Relaxed structures from a DFT study of Co substituting for Ni at the Σ3 (112)[1-10] symmetric tilt grain boundary in CsCl-type NiAl

They can include metastable forms and reference structures, such as a clean host or a free molecule. Learned potentials proposed many of the starting structures, and made any amorphous part.

A slab (Al88CoNi87, net moment 1.6 μB), relaxed in r2SCAN with the first 24 atoms held:
176
Lattice="8.0999 4.9602 0 -8.0999 4.9602 0 0 0 37.57" pbc="T T F"
Al -3.037 2.486 18.064
Al 1.013 2.486 18.064
Ni -7.087 4.933 18.107
Ni -3.037 4.933 18.107
Ni 1.013 4.933 18.107
Ni 5.063 4.933 18.107
Al -3.037 7.446 18.064
Al 1.013 7.446 18.064
Al -1.012 0.849 19.371
Ni -5.062 3.335 19.375
Ni -1.012 3.335 19.375
Ni 3.038 3.335 19.375
Al -5.062 5.809 19.371
Al -1.012 5.809 19.371
Al 3.038 5.809 19.371
Ni -1.012 8.295 19.375
Ni -7.087 4.955 20.629
Ni -3.037 4.955 20.629
Ni 1.013 4.955 20.629
Ni 5.063 4.955 20.629
Al -3.037 2.508 20.678
Al 1.013 2.507 20.678
Al -3.037 7.468 20.678
Al 1.013 7.468 20.678
Al -3.038 4.106 6.512
Al 1.009 4.104 6.503
Al 5.062 4.1 6.498
Al 1.014 9.064 6.502
Ni -3.038 6.539 6.648
Ni 5.062 6.531 6.646
Ni 1.009 1.574 6.653
Ni 1.014 6.534 6.653
Al -1.016 2.481 7.511
Al 3.036 2.478 7.498
Al -1.012 7.438 7.498
Al 3.04 7.441 7.51
Ni -5.064 4.981 7.607
Ni -1.014 4.981 7.608
Ni 3.038 4.979 7.599
Ni 7.085 4.979 7.6
Al 1.012 0.807 8.837
Co -3.038 3.289 8.804
Ni 1.019 3.287 8.803
Ni 5.063 3.286 8.8
Al -3.038 5.765 8.839
Al 1.012 5.767 8.837
Al 5.063 5.769 8.841
Ni 1.006 8.247 8.803
Al -5.063 4.144 9.935
Al -1.011 4.144 9.934
Al 3.041 4.145 9.932
Ni -5.064 6.646 9.944
Ni -1.009 6.646 9.944
Ni 3.037 6.639 9.95
Al -1.016 9.105 9.933
Ni -1.011 1.678 9.95
Al -3.037 2.471 11.135
Al 1.014 2.478 11.135
Ni -3.037 4.938 11.141
Ni 5.063 4.938 11.149
Ni -7.097 4.952 11.138
Ni 1.023 4.953 11.137
Al -3.037 7.431 11.131
Al 1.012 7.438 11.135
Al -1.013 0.829 12.296
Ni -5.066 3.303 12.284
Ni -1.008 3.303 12.284
Ni 3.04 3.302 12.277
Al -5.066 5.788 12.289
Al -1.007 5.788 12.289
Al 3.04 5.789 12.296
Ni -1.014 8.262 12.277
Ni 1.012 1.667 13.481
Al -3.037 4.135 13.465
Al 1.016 4.142 13.463
Al 5.063 4.134 13.467
Ni -3.037 6.614 13.466
Ni 1.014 6.627 13.481
Ni 5.063 6.621 13.483
Al 1.011 9.102 13.464
Al -1.011 2.483 14.646
Al 3.041 2.482 14.642
Ni -5.062 4.966 14.626
Ni -1.011 4.966 14.626
Ni 3.04 4.967 14.63
Ni 7.087 4.967 14.63
Al -1.014 7.442 14.642
Al 3.038 7.444 14.646
Al 1.014 0.83 15.806
Ni -3.036 3.325 15.789
Ni 1.015 3.326 15.787
Ni 5.064 3.326 15.79
Al -3.037 5.79 15.803
Al 1.012 5.79 15.806
Al 5.063 5.789 15.808
Ni 1.012 8.287 15.787
Ni -1.012 1.651 17.019
Al -5.062 4.141 16.984
Al -1.012 4.141 16.984
Al 3.038 4.14 16.985
Ni -5.062 6.611 17.017
Ni -1.013 6.611 17.017
Ni 3.038 6.611 17.018
Al -1.012 9.101 16.985
Ni -1.012 1.669 21.723
Ni -5.062 6.629 21.723
Ni -1.012 6.629 21.723
Ni 3.038 6.629 21.723
Al -5.062 4.16 21.757
Al -1.012 4.16 21.757
Al 3.038 4.16 21.757
Al -1.012 9.12 21.757
Al 1.013 0.85 22.933
Al -3.037 5.81 22.933
Al 1.013 5.81 22.933
Al 5.063 5.81 22.933
Ni -3.037 3.347 22.957
Ni 1.013 3.347 22.957
Ni 5.063 3.347 22.957
Ni 1.013 8.307 22.957
Al -1.012 2.503 24.09
Al 3.038 2.503 24.09
Ni -5.061 4.99 24.106
Ni -1.012 4.99 24.106
Ni 3.038 4.99 24.106
Ni 7.088 4.99 24.106
Al -1.012 7.463 24.09
Al 3.038 7.463 24.09
Ni 1.013 1.688 25.272
Al -3.037 4.168 25.287
Al 1.013 4.168 25.287
Al 5.063 4.168 25.287
Ni -3.037 6.649 25.272
Ni 1.013 6.649 25.272
Ni 5.063 6.649 25.272
Al 1.013 9.128 25.287
Al -1.012 0.848 26.434
Ni -5.062 3.313 26.431
Ni -1.012 3.313 26.431
Ni 3.038 3.313 26.431
Al -5.062 5.808 26.434
Al -1.012 5.808 26.434
Al 3.038 5.808 26.434
Ni -1.012 8.273 26.431
Al -3.037 2.521 27.634
Al 1.013 2.521 27.634
Ni -7.087 5.018 27.626
Ni -3.037 5.018 27.626
Ni 1.013 5.018 27.626
Ni 5.063 5.018 27.626
Al -3.037 7.481 27.634
Al 1.013 7.481 27.634
Al -5.062 4.144 28.73
Al -1.013 4.144 28.73
Al 3.037 4.144 28.73
Al -1.012 9.104 28.73
Ni -1.012 1.665 28.763
Ni -5.062 6.625 28.764
Ni -1.012 6.625 28.764
Ni 3.038 6.625 28.763
Ni -3.038 3.358 29.966
Ni 1.012 3.358 29.966
Ni 5.062 3.358 29.966
Ni 1.012 8.319 29.966
Al 1.012 0.857 30.068
Al -3.038 5.817 30.068
Al 1.012 5.817 30.068
Al 5.062 5.817 30.068
Ni -5.063 4.913 30.917
Ni -1.013 4.913 30.917
Ni 3.037 4.913 30.917
Ni 7.087 4.913 30.917
Al -1.013 2.482 31.066
Al 3.037 2.482 31.066
Al -1.013 7.442 31.066
Al 3.037 7.442 31.066

A slab (Al88CoNi87, net moment 1 μB), relaxed in r2SCAN with the first 24 atoms held:
176
Lattice="8.0999 4.9602 0 -8.0999 4.9602 0 0 0 37.57" pbc="T T F"
Al -3.037 2.486 18.064
Al 1.013 2.486 18.064
Ni -7.087 4.933 18.107
Ni -3.037 4.933 18.107
Ni 1.013 4.933 18.107
Ni 5.063 4.933 18.107
Al -3.037 7.446 18.064
Al 1.013 7.446 18.064
Al -1.012 0.849 19.371
Ni -5.062 3.335 19.375
Ni -1.012 3.335 19.375
Ni 3.038 3.335 19.375
Al -5.062 5.809 19.371
Al -1.012 5.809 19.371
Al 3.038 5.809 19.371
Ni -1.012 8.295 19.375
Ni -7.087 4.955 20.629
Ni -3.037 4.955 20.629
Ni 1.013 4.955 20.629
Ni 5.063 4.955 20.629
Al -3.037 2.508 20.678
Al 1.013 2.507 20.678
Al -3.037 7.468 20.678
Al 1.013 7.468 20.678
Al -3.039 4.103 6.503
Al 1.011 4.103 6.503
Al 5.061 4.103 6.503
Al 1.011 9.063 6.503
Ni 1.011 1.574 6.651
Ni -3.039 6.535 6.651
Ni 1.011 6.535 6.651
Ni 5.061 6.535 6.651
Al -1.014 2.48 7.501
Al 3.036 2.48 7.501
Al -1.014 7.44 7.501
Al 3.036 7.44 7.501
Ni -5.064 4.982 7.604
Ni -1.014 4.982 7.604
Ni 3.036 4.982 7.604
Ni 7.086 4.982 7.604
Al 1.012 0.807 8.839
Ni -3.038 3.287 8.805
Ni 1.012 3.287 8.805
Ni 5.062 3.287 8.805
Al -3.038 5.767 8.839
Al 1.012 5.767 8.839
Al 5.062 5.767 8.839
Ni 1.012 8.247 8.805
Ni -1.013 1.683 9.946
Al -5.063 4.147 9.935
Al -1.013 4.146 9.935
Al 3.037 4.146 9.935
Ni -5.063 6.643 9.946
Ni -1.012 6.643 9.946
Ni 3.037 6.643 9.946
Al -1.013 9.107 9.935
Al -3.038 2.472 11.135
Al 1.012 2.472 11.135
Ni -7.087 4.943 11.144
Ni -3.037 4.943 11.144
Ni 1.013 4.943 11.144
Ni 5.063 4.943 11.144
Al -3.038 7.433 11.135
Al 1.012 7.433 11.135
Al -1.012 0.829 12.292
Ni -5.062 3.303 12.279
Ni -1.012 3.303 12.279
Ni 3.038 3.303 12.279
Al -5.062 5.79 12.292
Al -1.012 5.79 12.292
Al 3.038 5.79 12.292
Ni -1.012 8.263 12.279
Ni 1.013 1.665 13.48
Al -3.037 4.14 13.465
Al 1.013 4.14 13.465
Al 5.063 4.14 13.465
Ni -3.037 6.625 13.481
Ni 1.013 6.625 13.48
Ni 5.063 6.625 13.48
Al 1.013 9.1 13.465
Al -1.012 2.484 14.644
Al 3.038 2.484 14.644
Ni -5.062 4.968 14.628
Ni -1.012 4.968 14.628
Ni 3.038 4.968 14.628
Ni 7.088 4.968 14.628
Al -1.012 7.444 14.644
Al 3.038 7.444 14.644
Al 1.013 0.831 15.806
Ni -3.037 3.327 15.788
Ni 1.013 3.327 15.789
Ni 5.063 3.327 15.789
Al -3.037 5.791 15.806
Al 1.013 5.791 15.806
Al 5.063 5.791 15.806
Ni 1.013 8.287 15.789
Ni -1.012 1.651 17.018
Al -5.062 4.141 16.985
Al -1.012 4.141 16.985
Al 3.038 4.141 16.985
Ni -5.062 6.611 17.018
Ni -1.012 6.611 17.018
Ni 3.038 6.611 17.018
Al -1.012 9.101 16.985
Ni -1.013 1.669 21.722
Ni -5.062 6.629 21.724
Ni -1.012 6.629 21.724
Ni 3.039 6.629 21.722
Al -5.062 4.159 21.756
Al -1.011 4.159 21.756
Al 3.038 4.16 21.758
Al -1.012 9.12 21.758
Al 1.012 0.85 22.934
Al -3.037 5.809 22.932
Al 1.015 5.81 22.934
Al 5.063 5.809 22.935
Ni -3.037 3.346 22.954
Ni 1.013 3.347 22.959
Ni 5.063 3.346 22.958
Ni 1.014 8.307 22.959
Al -1.014 2.501 24.09
Al 3.038 2.503 24.09
Ni -5.061 4.989 24.103
Ni -1.012 4.989 24.103
Ni 3.039 4.988 24.109
Ni 7.088 4.988 24.109
Al -1.011 7.463 24.09
Al 3.04 7.461 24.09
Ni 1.012 1.691 25.273
Al -3.037 4.164 25.281
Al 1.011 4.171 25.289
Al 5.063 4.164 25.289
Ni -3.037 6.645 25.27
Ni 5.063 6.639 25.28
Ni 1.015 6.652 25.272
Al 1.016 9.131 25.289
Al -1.01 0.848 26.437
Ni -5.058 3.313 26.43
Ni -1.016 3.313 26.43
Ni 3.031 3.314 26.431
Al -5.063 5.808 26.43
Al -1.011 5.808 26.43
Al 3.036 5.808 26.437
Ni -1.005 8.274 26.431
Al -3.037 2.516 27.636
Al 1.009 2.526 27.635
Ni -7.083 5.027 27.636
Ni -3.037 5.008 27.612
Ni 1.009 5.027 27.636
Ni 5.063 5.013 27.631
Al -3.037 7.477 27.631
Al 1.017 7.486 27.635
Al -5.058 4.145 28.729
Al -1.016 4.144 28.729
Al 3.041 4.144 28.736
Al -1.015 9.104 28.736
Ni -1.014 1.667 28.768
Ni -5.064 6.625 28.756
Ni -1.011 6.625 28.756
Ni 3.04 6.628 28.768
Co 5.062 3.342 29.949
Ni -3.038 3.354 29.968
Ni 1.008 3.367 29.967
Ni 1.016 8.327 29.967
Al 1.019 0.869 30.069
Al -3.037 5.82 30.057
Al 1.006 5.829 30.069
Al 5.062 5.8 30.08
Ni -5.062 4.909 30.915
Ni -1.013 4.909 30.915
Ni 3.023 4.923 30.925
Ni 7.102 4.924 30.925
Al -1.012 2.482 31.071
Al 3.05 2.491 31.058
Al 3.036 7.442 31.071
Al -1.026 7.451 31.058

A slab (Al88CoNi87, net moment 1.4 μB), relaxed in r2SCAN with the first 24 atoms held:
176
Lattice="8.0999 4.9602 0 -8.0999 4.9602 0 0 0 37.57" pbc="T T F"
Al -3.037 2.486 18.064
Al 1.013 2.486 18.064
Ni -7.087 4.933 18.107
Ni -3.037 4.933 18.107
Ni 1.013 4.933 18.107
Ni 5.063 4.933 18.107
Al -3.037 7.446 18.064
Al 1.013 7.446 18.064
Al -1.012 0.849 19.371
Ni -5.062 3.335 19.375
Ni -1.012 3.335 19.375
Ni 3.038 3.335 19.375
Al -5.062 5.809 19.371
Al -1.012 5.809 19.371
Al 3.038 5.809 19.371
Ni -1.012 8.295 19.375
Ni -7.087 4.955 20.629
Ni -3.037 4.955 20.629
Ni 1.013 4.955 20.629
Ni 5.063 4.955 20.629
Al -3.037 2.508 20.678
Al 1.013 2.507 20.678
Al -3.037 7.468 20.678
Al 1.013 7.468 20.678
Al -3.039 4.073 6.486
Al 1.015 4.106 6.5
Al 5.061 4.088 6.498
Al 1.008 9.066 6.5
Ni 1.016 1.578 6.645
Co -3.039 6.495 6.571
Ni 1.007 6.538 6.645
Ni 5.062 6.524 6.657
Al -1.011 2.477 7.501
Al 3.035 2.486 7.52
Al -1.011 7.446 7.52
Al 3.034 7.437 7.501
Ni -5.061 4.984 7.605
Ni -1.017 4.984 7.605
Ni 3.038 4.982 7.606
Ni 7.083 4.982 7.606
Al 1.012 0.811 8.836
Ni -3.038 3.287 8.802
Ni 1.006 3.293 8.801
Ni 5.062 3.288 8.813
Al -3.038 5.769 8.83
Al 1.012 5.771 8.836
Al 5.062 5.764 8.842
Ni 1.019 8.253 8.801
Ni -1.012 1.682 9.945
Al -5.06 4.145 9.934
Al -1.015 4.146 9.935
Al 3.034 4.146 9.937
Ni 3.037 6.643 9.945
Al -1.01 9.106 9.937
Ni -5.063 6.64 9.951
Ni -1.012 6.64 9.952
Al -3.037 2.471 11.134
Al 1.012 2.474 11.135
Ni -7.084 4.947 11.142
Ni -3.037 4.941 11.142
Ni 1.01 4.946 11.142
Ni 5.063 4.939 11.143
Al -3.037 7.43 11.138
Al 1.013 7.435 11.135
Al -1.011 0.829 12.291
Ni -5.06 3.303 12.278
Ni -1.014 3.303 12.278
Ni 3.037 3.303 12.281
Al -5.061 5.789 12.294
Al -1.013 5.789 12.294
Al 3.038 5.79 12.291
Ni -1.012 8.263 12.281
Ni 1.013 1.666 13.48
Al -3.037 4.139 13.465
Al 1.012 4.141 13.464
Al 5.063 4.14 13.466
Ni -3.037 6.624 13.483
Ni 1.013 6.627 13.48
Ni 5.063 6.625 13.479
Al 1.014 9.101 13.464
Al -1.012 2.484 14.644
Al 3.038 2.484 14.645
Ni -5.061 4.968 14.629
Ni -1.013 4.968 14.629
Ni 3.038 4.968 14.627
Ni 7.089 4.968 14.627
Al -1.011 7.444 14.645
Al 3.039 7.444 14.644
Al 1.013 0.831 15.806
Ni -3.036 3.327 15.79
Ni 1.013 3.327 15.788
Ni 5.063 3.327 15.789
Al -3.037 5.791 15.807
Al 1.013 5.791 15.806
Al 5.063 5.791 15.806
Ni 1.014 8.287 15.788
Ni -1.012 1.651 17.018
Al -5.062 4.141 16.985
Al -1.012 4.141 16.985
Al 3.038 4.141 16.985
Ni -5.062 6.611 17.018
Ni -1.012 6.611 17.018
Ni 3.038 6.611 17.017
Al -1.012 9.101 16.985
Ni -1.012 1.669 21.723
Ni -5.062 6.629 21.723
Ni -1.012 6.629 21.723
Ni 3.038 6.629 21.723
Al -5.062 4.16 21.757
Al -1.012 4.16 21.757
Al 3.038 4.16 21.757
Al -1.012 9.12 21.757
Al 1.013 0.85 22.933
Al -3.037 5.81 22.933
Al 1.013 5.81 22.933
Al 5.063 5.81 22.933
Ni -3.037 3.347 22.957
Ni 1.013 3.347 22.957
Ni 5.063 3.347 22.957
Ni 1.013 8.307 22.957
Al -1.012 2.504 24.09
Al 3.038 2.504 24.09
Ni -5.061 4.99 24.106
Ni -1.012 4.99 24.106
Ni 3.038 4.99 24.106
Ni 7.088 4.99 24.106
Al -1.012 7.464 24.09
Al 3.038 7.464 24.09
Ni 1.013 1.689 25.272
Al -3.037 4.169 25.287
Al 1.013 4.169 25.287
Al 5.063 4.169 25.287
Ni -3.037 6.649 25.272
Ni 1.013 6.649 25.272
Ni 5.063 6.649 25.272
Al 1.013 9.129 25.287
Al -1.012 0.849 26.434
Ni -5.062 3.314 26.431
Ni -1.012 3.314 26.431
Ni 3.038 3.314 26.431
Al -5.062 5.809 26.434
Al -1.012 5.809 26.434
Al 3.038 5.809 26.434
Ni -1.012 8.274 26.431
Al -3.037 2.522 27.633
Al 1.013 2.522 27.633
Ni -7.087 5.019 27.626
Ni -3.037 5.019 27.626
Ni 1.013 5.019 27.626
Ni 5.063 5.019 27.626
Al -3.037 7.482 27.633
Al 1.013 7.482 27.633
Al -5.062 4.145 28.73
Al -1.013 4.145 28.73
Al 3.037 4.145 28.73
Al -1.012 9.105 28.73
Ni -1.012 1.666 28.763
Ni -5.062 6.626 28.763
Ni -1.012 6.626 28.763
Ni 3.038 6.626 28.763
Ni -3.038 3.36 29.966
Ni 1.012 3.36 29.966
Ni 5.061 3.36 29.966
Ni 1.012 8.32 29.966
Al 1.012 0.858 30.068
Al -3.038 5.818 30.068
Al 1.012 5.818 30.068
Al 5.062 5.818 30.068
Ni -5.063 4.915 30.917
Ni -1.013 4.915 30.917
Ni 3.037 4.915 30.917
Ni 7.087 4.915 30.917
Al -1.013 2.483 31.066
Al 3.037 2.483 31.066
Al -1.013 7.444 31.066
Al 3.037 7.443 31.066
